Relaxed structures from a DFT study of Si substituting for Al at the coincidence interface of NiAl(110) with Ta-terminated WC-type TaN(0001)

They can include metastable forms and reference structures, such as a clean host or a free molecule. Learned potentials proposed many of the starting structures, and made any amorphous part.

A periodic cell (Al77N60Ni78SiTa80), relaxed in r2SCAN with the first 66 atoms held:
296
Lattice="-8.5906 8.0993 0 -5.7271 -12.149 0 -0.0582 0.4346 23.472" pbc="T T T"
Ni -6.718 -8.091 0.208
Ni -8.602 -3.862 0.227
Ni -9.191 -7.837 0.317
Ni -6.102 -4.305 0.259
Ni -3.56 -4.176 0.258
Ni -12.082 -3.805 0.308
Ni -11.728 -0.152 0.332
Ni -0.564 -0.095 0.284
Ni -8.913 0.208 0.302
Ni -9.167 4.173 0.252
Ni -5.968 4.305 0.345
Al -4.942 -9.923 0.364
Al -4.818 -6.424 0.356
Al -10.448 -5.653 0.384
Al -2.179 -2.166 0.442
Al -10.343 -2.115 0.378
Al -7.555 -1.764 0.414
Al -1.997 1.885 0.4
Al -10.459 2.085 0.374
Al -7.443 2.376 0.408
Al -7.668 6.096 0.378
Al -4.993 -2.033 0.492
Ni -3.462 -0.178 0.512
Ni -6.156 0.343 0.475
Al -4.598 2.141 0.517
Al -7.687 -6.005 0.758
N -4.347 -6.405 20.047
N -5.057 -9.253 20.054
N -7.192 -7.238 20.104
N -9.377 -5.212 20.108
N -6.496 -4.389 20.088
N -3.619 -3.574 20.053
N -11.529 -3.186 20.069
N -8.662 -2.391 20.101
N -5.774 -1.571 20.094
N -2.891 -0.736 20.09
N -10.801 -0.348 20.075
N -7.946 0.446 20.101
N -5.075 1.257 20.11
N -2.199 2.089 20.079
N -10.095 2.502 20.054
N -7.24 3.281 20.074
N -4.354 4.089 20.077
N -9.35 5.323 20.077
N -6.504 6.116 20.08
N -8.64 8.171 20.066
Ta -6.258 -10.439 21.516
Ta -8.389 -8.433 21.543
Ta -5.473 -7.631 21.539
Ta -10.57 -6.49 21.504
Ta -4.807 -4.744 21.475
Ta -12.706 -4.4 21.525
Ta -6.971 -2.798 21.55
Ta -4.045 -1.955 21.532
Ta -12.017 -1.556 21.528
Ta -1.183 -1.141 21.531
Ta -9.159 -0.771 21.541
Ta -11.3 1.288 21.519
Ta -8.502 2.066 21.524
Ta -5.632 2.887 21.543
Ta -10.563 4.123 21.522
Ta -7.689 4.861 21.549
Ta -7.681 -5.612 21.599
Ta -9.924 -3.611 21.555
Ta -6.274 0.002 21.598
Ta -3.388 0.92 21.597
Ni -11.925 -1.972 2.344
Ni -6.294 -10.114 2.416
Al -4.814 -8.116 2.397
Ni -3.379 -6.101 2.35
Ni -11.878 -5.941 2.382
Al -13.399 -3.992 2.366
Al -4.808 -4.048 2.416
Al -1.963 -4.039 2.374
Al -10.442 -3.923 2.41
Ni -8.962 -1.926 2.432
Al -1.947 -0.01 2.437
Al -10.431 0.055 2.371
Al -7.599 0.132 2.45
Ni -9.012 2.123 2.377
Al -7.597 4.181 2.378
Ni -9.117 6.113 2.384
Al -7.692 -8.071 2.477
Ni -6.166 -6.069 2.54
Al -7.587 -3.966 2.475
Ni -3.454 -2.008 2.514
Ni -6.221 -1.928 2.544
Al -4.797 0.071 2.523
Ni -6.144 2.143 2.495
Ni -3.328 2.053 2.533
Al -4.747 4.151 2.458
Ni -9.127 -5.988 2.587
Ni -11.927 -3.956 4.403
Ni -3.358 -3.969 4.428
Al -13.361 -1.963 4.405
Al -10.478 -1.957 4.416
Ni -0.469 0.043 4.439
Ni -11.901 0.05 4.381
Ni -9.044 0.08 4.449
Al -10.49 2.095 4.393
Ni -9.054 4.126 4.372
Al -7.616 6.144 4.414
Al -7.625 -10.069 4.503
Ni -9.086 -8.03 4.525
Ni -6.212 -8.034 4.464
Al -10.529 -5.998 4.529
Al -7.644 -6.016 4.53
Al -4.747 -6.025 4.467
Ni -9.059 -3.993 4.5
Ni -6.216 -4.014 4.497
Al -7.638 -1.963 4.525
Al -4.807 -1.959 4.541
Al -1.91 -1.969 4.452
Ni -3.351 0.049 4.525
Ni -6.218 0.082 4.542
Al -7.629 2.109 4.47
Al -4.767 2.088 4.537
Ni -6.186 4.102 4.451
Al -4.729 -8.02 6.426
Ni -3.323 -5.965 6.438
Ni -11.906 -1.958 6.431
Al -10.49 0.076 6.429
Al -10.475 4.134 6.417
Al -7.605 4.105 6.447
Ni -9.026 6.148 6.449
Ni -6.145 -10.031 6.474
Al -7.616 -8.028 6.521
Ni -11.944 -5.998 6.528
Ni -6.197 -6.011 6.529
Al -13.332 -3.976 6.454
Al -10.501 -4.003 6.511
Al -4.799 -3.96 6.466
Ni -9.093 -1.97 6.5
Ni -3.32 -1.948 6.505
Al -7.66 0.059 6.541
Al -1.882 0.084 6.475
Ni -9.073 2.102 6.462
Ni -3.326 2.105 6.536
Ni -9.08 -6.033 6.575
Al -7.665 -3.989 6.573
Ni -6.239 -1.949 6.579
Al -4.768 0.067 6.565
Ni -6.21 2.057 6.555
Al -4.792 4.098 6.554
Ni -3.37 -3.925 8.378
Ni -11.893 0.103 8.411
Ni -0.444 0.134 8.435
Ni -9.017 4.094 8.388
Al -7.565 -9.987 8.532
Ni -6.077 -7.995 8.474
Al -4.734 -5.948 8.496
Ni -11.934 -4.069 8.546
Al -13.254 -1.956 8.516
Al -10.515 -2 8.505
Al -1.832 -1.907 8.489
Ni -9.159 0.031 8.532
Ni -3.23 0.111 8.539
Al -7.693 2.022 8.545
Al -10.528 2.093 8.465
Al -7.663 6.093 8.532
Ni -9.025 -8.027 8.572
Al -10.551 -6.116 8.573
Al -7.602 -5.963 8.577
Ni -6.149 -3.927 8.564
Al -7.685 -1.977 8.579
Al -4.727 -1.882 8.561
Ni -6.234 0.063 8.611
Al -4.721 2.074 8.585
Ni -6.261 4.014 8.612
Ni -9.207 -4.045 8.693
Al -10.518 4.129 10.194
Ni -6.064 -9.806 10.481
Al -4.564 -7.97 10.467
Al -7.417 -7.83 10.532
Al -13.567 -4.011 10.463
Al -10.591 -0.173 10.547
Ni -6.004 -5.849 10.588
Ni -3.478 -5.776 10.609
Si -10.774 -4.515 10.625
Al -7.603 -4.004 10.575
Al -4.713 -3.627 10.561
Ni -11.688 -2.492 10.623
Ni -9.067 -2.067 10.649
Ni -6.356 -1.766 10.641
Al -4.64 -0.068 10.577
Al -7.822 0.211 10.59
Al -1.833 0.261 10.552
Ni -6.03 1.896 10.615
Al -7.724 3.703 10.597
Al -4.73 4.123 10.581
Ni -9.019 -5.97 10.676
Ni -2.916 -1.841 10.7
Ni -3.2 2.232 10.654
Ni -9.005 5.875 10.695
Ni -6.515 5.92 10.704
Ni -9.617 2.012 10.759
Ta -6.301 -10.523 12.841
Ta -9.803 -3.553 12.841
Ta -12.023 -1.49 12.844
Ta -10.563 4.103 12.823
Ta -8.508 -8.448 12.903
Ta -5.637 -7.647 12.889
Ta -10.559 -6.406 12.892
Ta -7.677 -5.663 12.887
Ta -4.857 -4.87 12.917
Ta -12.645 -4.396 12.889
Ta -6.994 -2.771 12.906
Ta -4.196 -1.992 12.867
Ta -1.249 -1.185 12.882
Ta -9.126 -0.72 12.902
Ta -6.282 0.065 12.898
Ta -3.432 0.855 12.892
Ta -11.267 1.279 12.867
Ta -8.339 2.084 12.886
Ta -5.576 2.912 12.904
Ta -7.677 4.965 12.949
N -5.096 -9.271 14.331
N -4.364 -6.439 14.348
N -9.355 -5.199 14.333
N -3.658 -3.593 14.316
N -11.493 -3.16 14.315
N -8.651 -2.357 14.346
N -2.94 -0.769 14.329
N -10.802 -0.343 14.34
N -2.231 2.071 14.337
N -10.065 2.478 14.316
N -9.366 5.326 14.338
N -8.645 8.147 14.329
N -7.246 -7.246 14.364
N -6.512 -4.408 14.352
N -5.804 -1.566 14.357
N -7.923 0.464 14.368
N -5.076 1.275 14.355
N -7.214 3.312 14.379
N -4.372 4.125 14.369
N -6.485 6.14 14.364
Ta -11.995 -1.561 15.749
Ta -10.562 4.106 15.74
Ta -6.269 -10.477 15.752
Ta -8.419 -8.451 15.778
Ta -5.556 -7.646 15.764
Ta -10.558 -6.412 15.779
Ta -7.702 -5.611 15.777
Ta -4.836 -4.806 15.766
Ta -12.705 -4.388 15.76
Ta -9.843 -3.579 15.758
Ta -6.984 -2.779 15.779
Ta -4.121 -1.971 15.762
Ta -1.258 -1.158 15.761
Ta -9.13 -0.748 15.774
Ta -6.266 0.058 15.783
Ta -3.405 0.862 15.773
Ta -11.277 1.273 15.756
Ta -8.413 2.086 15.774
Ta -5.551 2.895 15.785
Ta -7.698 4.922 15.786
N -5.072 -9.259 17.199
N -7.222 -7.231 17.22
N -4.356 -6.426 17.199
N -9.363 -5.205 17.219
N -6.51 -4.401 17.219
N -3.636 -3.584 17.198
N -11.511 -3.18 17.203
N -8.652 -2.374 17.218
N -5.787 -1.564 17.221
N -2.923 -0.751 17.212
N -10.799 -0.349 17.205
N -7.934 0.458 17.222
N -5.07 1.267 17.227
N -2.209 2.078 17.212
N -10.084 2.49 17.197
N -7.219 3.293 17.223
N -4.357 4.102 17.222
N -9.37 5.323 17.205
N -6.501 6.135 17.215
N -8.649 8.158 17.201
Ta -6.261 -10.467 18.643
Ta -5.547 -7.631 18.648
Ta -4.832 -4.796 18.636
Ta -12.706 -4.398 18.647
Ta -11.991 -1.561 18.643
Ta -11.276 1.276 18.64
Ta -10.557 4.115 18.636
Ta -8.41 -8.448 18.663
Ta -10.558 -6.427 18.657
Ta -7.696 -5.613 18.681
Ta -9.845 -3.591 18.661
Ta -6.983 -2.778 18.667
Ta -4.111 -1.958 18.655
Ta -1.248 -1.15 18.652
Ta -9.129 -0.759 18.662
Ta -6.263 0.051 18.679
Ta -3.398 0.868 18.673
Ta -8.415 2.076 18.656
Ta -5.55 2.88 18.669
Ta -7.697 4.916 18.658

A periodic cell (Al77N60Ni78SiTa80), relaxed in r2SCAN with the first 66 atoms held:
296
Lattice="-8.5906 8.0993 0 -5.7271 -12.149 0 -0.0582 0.4346 23.472" pbc="T T T"
Ni -6.718 -8.091 0.208
Ni -8.602 -3.862 0.227
Ni -9.191 -7.837 0.317
Ni -6.102 -4.305 0.259
Ni -3.56 -4.176 0.258
Ni -12.082 -3.805 0.308
Ni -11.728 -0.152 0.332
Ni -0.564 -0.095 0.284
Ni -8.913 0.208 0.302
Ni -9.167 4.173 0.252
Ni -5.968 4.305 0.345
Al -4.942 -9.923 0.364
Al -4.818 -6.424 0.356
Al -10.448 -5.653 0.384
Al -2.179 -2.166 0.442
Al -10.343 -2.115 0.378
Al -7.555 -1.764 0.414
Al -1.997 1.885 0.4
Al -10.459 2.085 0.374
Al -7.443 2.376 0.408
Al -7.668 6.096 0.378
Al -4.993 -2.033 0.492
Ni -3.462 -0.178 0.512
Ni -6.156 0.343 0.475
Al -4.598 2.141 0.517
Al -7.687 -6.005 0.758
N -4.347 -6.405 20.047
N -5.057 -9.253 20.054
N -7.192 -7.238 20.104
N -9.377 -5.212 20.108
N -6.496 -4.389 20.088
N -3.619 -3.574 20.053
N -11.529 -3.186 20.069
N -8.662 -2.391 20.101
N -5.774 -1.571 20.094
N -2.891 -0.736 20.09
N -10.801 -0.348 20.075
N -7.946 0.446 20.101
N -5.075 1.257 20.11
N -2.199 2.089 20.079
N -10.095 2.502 20.054
N -7.24 3.281 20.074
N -4.354 4.089 20.077
N -9.35 5.323 20.077
N -6.504 6.116 20.08
N -8.64 8.171 20.066
Ta -6.258 -10.439 21.516
Ta -8.389 -8.433 21.543
Ta -5.473 -7.631 21.539
Ta -10.57 -6.49 21.504
Ta -4.807 -4.744 21.475
Ta -12.706 -4.4 21.525
Ta -6.971 -2.798 21.55
Ta -4.045 -1.955 21.532
Ta -12.017 -1.556 21.528
Ta -1.183 -1.141 21.531
Ta -9.159 -0.771 21.541
Ta -11.3 1.288 21.519
Ta -8.502 2.066 21.524
Ta -5.632 2.887 21.543
Ta -10.563 4.123 21.522
Ta -7.689 4.861 21.549
Ta -7.681 -5.612 21.599
Ta -9.924 -3.611 21.555
Ta -6.274 0.002 21.598
Ta -3.388 0.92 21.597
Ni -3.378 -6.105 2.348
Ni -11.924 -1.976 2.342
Ni -6.298 -10.117 2.413
Al -4.814 -8.121 2.394
Ni -11.882 -5.945 2.381
Al -4.811 -4.056 2.416
Al -13.403 -3.996 2.363
Al -1.967 -4.043 2.377
Al -10.442 -3.929 2.406
Ni -8.963 -1.933 2.431
Al -1.954 -0.016 2.433
Al -10.432 0.05 2.371
Ni -9.017 2.118 2.379
Al -7.603 4.176 2.381
Ni -9.12 6.109 2.385
Al -7.699 -8.078 2.472
Ni -6.167 -6.077 2.538
Al -7.59 -3.974 2.477
Ni -3.46 -2.014 2.513
Ni -6.228 -1.94 2.543
Al -7.604 0.127 2.451
Al -4.807 0.063 2.52
Ni -3.338 2.043 2.53
Ni -6.152 2.138 2.497
Al -4.756 4.145 2.457
Ni -9.133 -5.998 2.583
Ni -11.929 -3.968 4.392
Ni -3.369 -3.976 4.431
Al -13.365 -1.977 4.396
Al -10.479 -1.971 4.415
Ni -11.902 0.035 4.382
Ni -0.484 0.032 4.426
Al -10.499 2.085 4.398
Ni -9.064 4.114 4.381
Al -7.626 6.133 4.411
Al -7.642 -10.083 4.49
Ni -6.216 -8.053 4.453
Ni -9.098 -8.042 4.518
Al -10.535 -6.009 4.527
Al -7.648 -6.032 4.523
Al -4.747 -6.041 4.463
Ni -9.061 -4.007 4.496
Ni -6.219 -4.03 4.501
Al -7.644 -1.974 4.526
Al -4.818 -1.972 4.54
Al -1.92 -1.983 4.452
Ni -3.367 0.033 4.516
Ni -9.052 0.067 4.455
Ni -6.228 0.074 4.539
Al -7.639 2.1 4.475
Al -4.778 2.078 4.536
Ni -6.195 4.095 4.458
Ni -6.175 -10.053 6.444
Al -4.73 -8.046 6.421
Ni -3.341 -5.979 6.444
Al -13.358 -3.998 6.421
Ni -11.908 -1.993 6.425
Al -10.504 0.056 6.437
Al -10.493 4.114 6.428
Al -7.629 -8.046 6.504
Ni -11.955 -6.013 6.521
Ni -6.19 -6.041 6.511
Al -10.497 -4.023 6.506
Al -4.822 -3.977 6.484
Ni -9.1 -1.986 6.504
Ni -3.338 -1.971 6.503
Al -7.67 0.05 6.542
Al -1.905 0.061 6.462
Ni -9.09 2.088 6.469
Ni -3.339 2.089 6.526
Al -7.615 4.089 6.454
Ni -9.042 6.123 6.451
Ni -9.08 -6.044 6.57
Al -7.655 -4.004 6.563
Ni -6.247 -1.958 6.577
Al -4.78 0.053 6.563
Ni -6.215 2.047 6.559
Al -4.798 4.09 6.557
Ni -3.401 -3.953 8.388
Ni -11.901 0.029 8.434
Ni -0.477 0.095 8.411
Ni -9.025 4.066 8.4
Al -7.585 -10.008 8.517
Ni -6.095 -8.014 8.45
Al -4.755 -5.973 8.507
Ni -12 -4.066 8.462
Al -10.523 -2.066 8.525
Al -13.315 -1.981 8.454
Al -1.849 -1.939 8.487
Ni -9.179 0.01 8.531
Ni -3.244 0.086 8.535
Al -7.701 2.004 8.55
Al -10.557 2.059 8.476
Al -7.666 6.067 8.536
Ni -9.029 -8.033 8.569
Al -10.55 -6.1 8.57
Al -7.592 -5.998 8.553
Al -7.704 -1.964 8.572
Al -4.74 -1.903 8.558
Ni -6.24 0.047 8.617
Al -4.723 2.062 8.589
Ni -6.258 4.001 8.619
Ni -9.074 -4.049 8.678
Ni -6.22 -3.923 8.65
Al -10.538 4.101 10.195
Al -13.583 -4.073 10.442
Ni -6.076 -9.839 10.454
Al -4.584 -7.993 10.46
Al -7.402 -7.849 10.528
Ni -11.939 -2.318 10.519
Al -1.844 0.25 10.543
Ni -6.072 -5.789 10.602
Ni -3.522 -5.79 10.64
Al -10.762 -4.359 10.555
Si -7.643 -4.007 10.605
Al -4.713 -3.625 10.581
Ni -6.379 -1.814 10.614
Al -10.588 -0.189 10.557
Al -4.654 -0.094 10.577
Al -7.827 0.192 10.59
Ni -6.025 1.887 10.621
Al -7.725 3.691 10.6
Al -4.719 4.145 10.579
Ni -8.95 -5.961 10.656
Ni -9.115 -2.182 10.684
Ni -2.917 -1.853 10.702
Ni -3.195 2.235 10.656
Ni -9.018 5.844 10.694
Ni -6.515 5.899 10.712
Ni -9.633 1.996 10.766
Ta -6.293 -10.52 12.825
Ta -12.002 -1.498 12.842
Ta -10.553 4.107 12.825
Ta -8.503 -8.439 12.901
Ta -5.621 -7.628 12.887
Ta -10.552 -6.395 12.888
Ta -7.677 -5.643 12.875
Ta -4.826 -4.873 12.934
Ta -12.643 -4.386 12.889
Ta -9.793 -3.546 12.9
Ta -6.998 -2.786 12.883
Ta -4.197 -1.993 12.87
Ta -1.247 -1.182 12.879
Ta -9.123 -0.717 12.912
Ta -6.28 0.059 12.895
Ta -3.431 0.858 12.886
Ta -11.254 1.279 12.878
Ta -8.331 2.085 12.887
Ta -5.571 2.918 12.9
Ta -7.672 4.971 12.947
N -5.085 -9.266 14.322
N -9.349 -5.196 14.347
N -6.506 -4.405 14.348
N -3.652 -3.59 14.323
N -11.486 -3.158 14.331
N -2.937 -0.767 14.326
N -10.793 -0.339 14.349
N -5.073 1.277 14.349
N -2.227 2.075 14.329
N -10.057 2.481 14.32
N -9.361 5.33 14.338
N -8.644 8.153 14.327
N -7.241 -7.238 14.355
N -4.353 -6.439 14.358
N -8.643 -2.357 14.36
N -5.802 -1.568 14.353
N -7.917 0.465 14.37
N -7.209 3.315 14.377
N -4.367 4.128 14.367
N -6.481 6.146 14.361
Ta -6.265 -10.474 15.747
Ta -10.556 4.109 15.742
Ta -8.415 -8.449 15.774
Ta -5.552 -7.644 15.762
Ta -10.554 -6.411 15.78
Ta -7.697 -5.61 15.777
Ta -4.832 -4.804 15.771
Ta -12.702 -4.385 15.761
Ta -9.838 -3.578 15.774
Ta -6.978 -2.777 15.778
Ta -4.117 -1.969 15.762
Ta -11.991 -1.558 15.753
Ta -1.255 -1.154 15.759
Ta -9.124 -0.746 15.781
Ta -6.262 0.059 15.781
Ta -3.402 0.865 15.769
Ta -11.271 1.274 15.761
Ta -8.407 2.089 15.775
Ta -5.547 2.897 15.783
Ta -7.693 4.925 15.785
N -5.07 -9.258 17.198
N -7.219 -7.23 17.218
N -4.354 -6.426 17.202
N -9.359 -5.206 17.223
N -6.507 -4.4 17.219
N -3.632 -3.582 17.199
N -11.51 -3.179 17.208
N -8.647 -2.372 17.223
N -5.784 -1.563 17.221
N -2.92 -0.749 17.211
N -10.796 -0.347 17.208
N -7.929 0.46 17.224
N -5.067 1.268 17.226
N -2.206 2.08 17.209
N -10.08 2.492 17.2
N -7.216 3.295 17.223
N -4.354 4.103 17.221
N -9.367 5.325 17.205
N -6.499 6.137 17.215
N -8.647 8.161 17.199
Ta -6.26 -10.466 18.642
Ta -5.546 -7.63 18.648
Ta -4.83 -4.795 18.638
Ta -12.705 -4.397 18.647
Ta -11.99 -1.56 18.645
Ta -11.274 1.277 18.642
Ta -10.555 4.116 18.637
Ta -8.409 -8.447 18.661
Ta -10.557 -6.427 18.658
Ta -7.694 -5.613 18.681
Ta -9.843 -3.591 18.665
Ta -6.981 -2.777 18.668
Ta -4.11 -1.957 18.655
Ta -1.247 -1.149 18.651
Ta -9.127 -0.758 18.664
Ta -6.261 0.052 18.678
Ta -3.397 0.869 18.671
Ta -8.413 2.077 18.656
Ta -5.548 2.881 18.668
Ta -7.695 4.917 18.658

A periodic cell (Al77N60Ni78SiTa80), relaxed in r2SCAN with the first 66 atoms held:
296
Lattice="-8.5906 8.0993 0 -5.7271 -12.149 0 -0.0582 0.4346 23.472" pbc="T T T"
Ni -6.718 -8.091 0.208
Ni -8.602 -3.862 0.227
Ni -9.191 -7.837 0.317
Ni -6.102 -4.305 0.259
Ni -3.56 -4.176 0.258
Ni -12.082 -3.805 0.308
Ni -11.728 -0.152 0.332
Ni -0.564 -0.095 0.284
Ni -8.913 0.208 0.302
Ni -9.167 4.173 0.252
Ni -5.968 4.305 0.345
Al -4.942 -9.923 0.364
Al -4.818 -6.424 0.356
Al -10.448 -5.653 0.384
Al -2.179 -2.166 0.442
Al -10.343 -2.115 0.378
Al -7.555 -1.764 0.414
Al -1.997 1.885 0.4
Al -10.459 2.085 0.374
Al -7.443 2.376 0.408
Al -7.668 6.096 0.378
Al -4.993 -2.033 0.492
Ni -3.462 -0.178 0.512
Ni -6.156 0.343 0.475
Al -4.598 2.141 0.517
Al -7.687 -6.005 0.758
N -4.347 -6.405 20.047
N -5.057 -9.253 20.054
N -7.192 -7.238 20.104
N -9.377 -5.212 20.108
N -6.496 -4.389 20.088
N -3.619 -3.574 20.053
N -11.529 -3.186 20.069
N -8.662 -2.391 20.101
N -5.774 -1.571 20.094
N -2.891 -0.736 20.09
N -10.801 -0.348 20.075
N -7.946 0.446 20.101
N -5.075 1.257 20.11
N -2.199 2.089 20.079
N -10.095 2.502 20.054
N -7.24 3.281 20.074
N -4.354 4.089 20.077
N -9.35 5.323 20.077
N -6.504 6.116 20.08
N -8.64 8.171 20.066
Ta -6.258 -10.439 21.516
Ta -8.389 -8.433 21.543
Ta -5.473 -7.631 21.539
Ta -10.57 -6.49 21.504
Ta -4.807 -4.744 21.475
Ta -12.706 -4.4 21.525
Ta -6.971 -2.798 21.55
Ta -4.045 -1.955 21.532
Ta -12.017 -1.556 21.528
Ta -1.183 -1.141 21.531
Ta -9.159 -0.771 21.541
Ta -11.3 1.288 21.519
Ta -8.502 2.066 21.524
Ta -5.632 2.887 21.543
Ta -10.563 4.123 21.522
Ta -7.689 4.861 21.549
Ta -7.681 -5.612 21.599
Ta -9.924 -3.611 21.555
Ta -6.274 0.002 21.598
Ta -3.388 0.92 21.597
Ni -11.931 -1.974 2.343
Ni -6.306 -10.115 2.411
Al -4.82 -8.119 2.395
Ni -3.382 -6.102 2.351
Ni -11.89 -5.942 2.379
Al -4.815 -4.055 2.412
Al -13.411 -3.993 2.363
Al -1.969 -4.044 2.373
Al -10.453 -3.926 2.407
Ni -8.968 -1.931 2.433
Al -1.959 -0.014 2.435
Al -10.437 0.051 2.375
Ni -9.016 2.12 2.378
Al -7.606 4.177 2.379
Ni -9.124 6.111 2.383
Al -7.707 -8.075 2.471
Ni -6.172 -6.075 2.538
Al -7.596 -3.972 2.473
Ni -3.463 -2.013 2.512
Ni -6.231 -1.939 2.543
Al -7.607 0.126 2.454
Al -4.81 0.064 2.523
Ni -3.345 2.044 2.529
Ni -6.156 2.138 2.496
Al -4.763 4.147 2.458
Ni -9.141 -5.994 2.581
Ni -11.949 -3.963 4.394
Ni -3.37 -3.979 4.42
Al -13.38 -1.97 4.396
Al -10.491 -1.968 4.416
Al -1.925 -1.982 4.449
Ni -11.913 0.04 4.388
Ni -0.498 0.038 4.433
Al -10.5 2.081 4.397
Ni -9.068 4.112 4.372
Al -7.638 6.136 4.411
Al -7.655 -10.076 4.488
Ni -9.11 -8.03 4.517
Ni -6.23 -8.043 4.452
Al -10.548 -6.003 4.525
Al -7.659 -6.024 4.524
Al -4.757 -6.038 4.464
Ni -9.071 -4.002 4.488
Ni -6.225 -4.026 4.489
Al -7.649 -1.972 4.529
Al -4.822 -1.97 4.538
Ni -3.371 0.036 4.525
Ni -9.058 0.062 4.461
Ni -6.23 0.071 4.548
Al -7.644 2.097 4.479
Al -4.787 2.081 4.536
Ni -6.206 4.097 4.458
Ni -6.202 -10.042 6.437
Al -4.754 -8.037 6.424
Ni -3.343 -5.985 6.438
Al -13.396 -3.991 6.434
Ni -11.938 -1.985 6.421
Al -10.514 0.052 6.44
Al -10.493 4.107 6.421
Ni -9.055 6.123 6.45
Al -7.649 -8.024 6.505
Ni -11.982 -6.006 6.52
Ni -6.207 -6.028 6.519
Al -10.533 -4.013 6.488
Al -7.66 -3.995 6.55
Al -4.821 -3.978 6.46
Ni -9.11 -1.99 6.511
Ni -3.339 -1.975 6.491
Al -7.675 0.045 6.549
Al -1.918 0.064 6.481
Ni -9.095 2.08 6.477
Ni -3.35 2.095 6.521
Al -7.629 4.087 6.458
Ni -9.1 -6.024 6.575
Ni -6.242 -1.95 6.583
Al -4.77 0.056 6.582
Ni -6.219 2.044 6.564
Al -4.81 4.1 6.556
Ni -3.41 -3.966 8.366
Al -13.356 -1.965 8.436
Ni -11.92 0.027 8.433
Ni -9.04 4.064 8.416
Al -7.614 -9.98 8.491
Ni -6.132 -7.997 8.463
Al -4.756 -5.982 8.5
Ni -12.046 -4.047 8.46
Al -10.553 -2.048 8.52
Al -1.865 -1.959 8.468
Ni -9.186 0.005 8.536
Ni -0.532 0.107 8.487
Al -10.565 2.06 8.48
Al -7.681 6.072 8.539
Ni -9.046 -8.017 8.576
Al -10.578 -6.086 8.574
Al -7.619 -5.965 8.578
Ni -9.144 -4.031 8.57
Ni -6.168 -3.927 8.581
Al -7.707 -1.98 8.589
Al -4.734 -1.89 8.556
Ni -6.248 0.051 8.618
Ni -3.189 0.097 8.636
Al -7.71 2.007 8.553
Al -4.732 2.061 8.583
Ni -6.266 4.004 8.608
Al -1.989 -3.957 10.199
Ni -6.152 -9.852 10.42
Al -4.608 -8.003 10.457
Al -7.434 -7.802 10.544
Al -10.76 -4.255 10.52
Al -13.612 -4.073 10.481
Ni -12.017 -2.256 10.48
Ni -6.006 -5.834 10.595
Ni -3.498 -5.789 10.633
Al -7.681 -4.024 10.575
Al -4.725 -3.611 10.568
Ni -6.39 -1.785 10.643
Al -10.608 -0.139 10.554
Al -4.675 -0.092 10.584
Al -7.837 0.208 10.591
Si -1.834 0.327 10.59
Ni -6.027 1.885 10.62
Ni -3.18 2.199 10.643
Al -7.704 3.697 10.602
Al -4.741 4.107 10.582
Ni -9.114 -5.995 10.692
Ni -9.172 -2.117 10.668
Ni -2.848 -1.713 10.73
Ni -8.983 5.805 10.692
Ni -6.463 5.935 10.698
Ni -9.618 2.042 10.754
Ta -6.28 -10.524 12.817
Ta -11.984 -1.503 12.837
Ta -10.547 4.115 12.823
Ta -8.502 -8.453 12.906
Ta -5.624 -7.641 12.888
Ta -10.552 -6.405 12.895
Ta -7.679 -5.667 12.884
Ta -4.843 -4.867 12.92
Ta -12.619 -4.384 12.896
Ta -9.769 -3.559 12.894
Ta -6.976 -2.779 12.904
Ta -4.191 -2.001 12.87
Ta -1.234 -1.159 12.86
Ta -9.113 -0.719 12.909
Ta -6.277 0.063 12.899
Ta -3.418 0.844 12.88
Ta -11.249 1.285 12.877
Ta -8.329 2.089 12.886
Ta -5.567 2.909 12.907
Ta -7.668 4.979 12.947
N -5.075 -9.271 14.319
N -4.352 -6.438 14.35
N -9.343 -5.204 14.349
N -3.647 -3.59 14.318
N -11.477 -3.159 14.337
N -2.928 -0.767 14.325
N -10.785 -0.338 14.345
N -5.064 1.271 14.349
N -2.219 2.068 14.329
N -10.053 2.484 14.318
N -9.354 5.337 14.331
N -8.634 8.156 14.325
N -7.237 -7.247 14.36
N -6.502 -4.413 14.353
N -8.635 -2.358 14.361
N -5.794 -1.567 14.358
N -7.912 0.466 14.371
N -7.205 3.317 14.377
N -4.364 4.122 14.372
N -6.476 6.146 14.369
Ta -6.259 -10.475 15.746
Ta -10.552 4.11 15.738
Ta -8.411 -8.453 15.776
Ta -5.547 -7.646 15.761
Ta -10.551 -6.414 15.783
Ta -7.693 -5.614 15.78
Ta -4.827 -4.806 15.767
Ta -12.697 -4.385 15.764
Ta -9.833 -3.58 15.774
Ta -6.973 -2.78 15.782
Ta -4.111 -1.97 15.761
Ta -11.984 -1.559 15.751
Ta -1.25 -1.154 15.754
Ta -9.119 -0.746 15.78
Ta -6.257 0.058 15.783
Ta -3.396 0.862 15.769
Ta -11.268 1.275 15.758
Ta -8.404 2.09 15.774
Ta -5.543 2.895 15.785
Ta -7.69 4.926 15.784
N -5.066 -9.259 17.197
N -7.216 -7.233 17.219
N -4.351 -6.426 17.2
N -9.356 -5.207 17.224
N -6.503 -4.402 17.22
N -3.629 -3.583 17.198
N -11.506 -3.179 17.208
N -8.644 -2.373 17.224
N -5.78 -1.564 17.222
N -2.916 -0.75 17.21
N -10.793 -0.347 17.207
N -7.927 0.46 17.224
N -5.063 1.267 17.227
N -2.202 2.078 17.21
N -10.078 2.493 17.198
N -7.213 3.295 17.223
N -4.351 4.101 17.223
N -9.365 5.326 17.203
N -6.496 6.136 17.217
N -8.644 8.16 17.198
Ta -6.258 -10.466 18.641
Ta -5.544 -7.631 18.647
Ta -4.828 -4.796 18.637
Ta -12.703 -4.398 18.648
Ta -11.988 -1.56 18.644
Ta -11.272 1.277 18.641
Ta -10.553 4.116 18.636
Ta -8.407 -8.448 18.662
Ta -10.556 -6.427 18.659
Ta -7.692 -5.614 18.682
Ta -9.841 -3.591 18.665
Ta -6.979 -2.778 18.669
Ta -4.108 -1.958 18.655
Ta -1.245 -1.15 18.65
Ta -9.126 -0.758 18.664
Ta -6.259 0.052 18.679
Ta -3.395 0.868 18.671
Ta -8.412 2.077 18.656
Ta -5.546 2.88 18.669
Ta -7.694 4.916 18.658
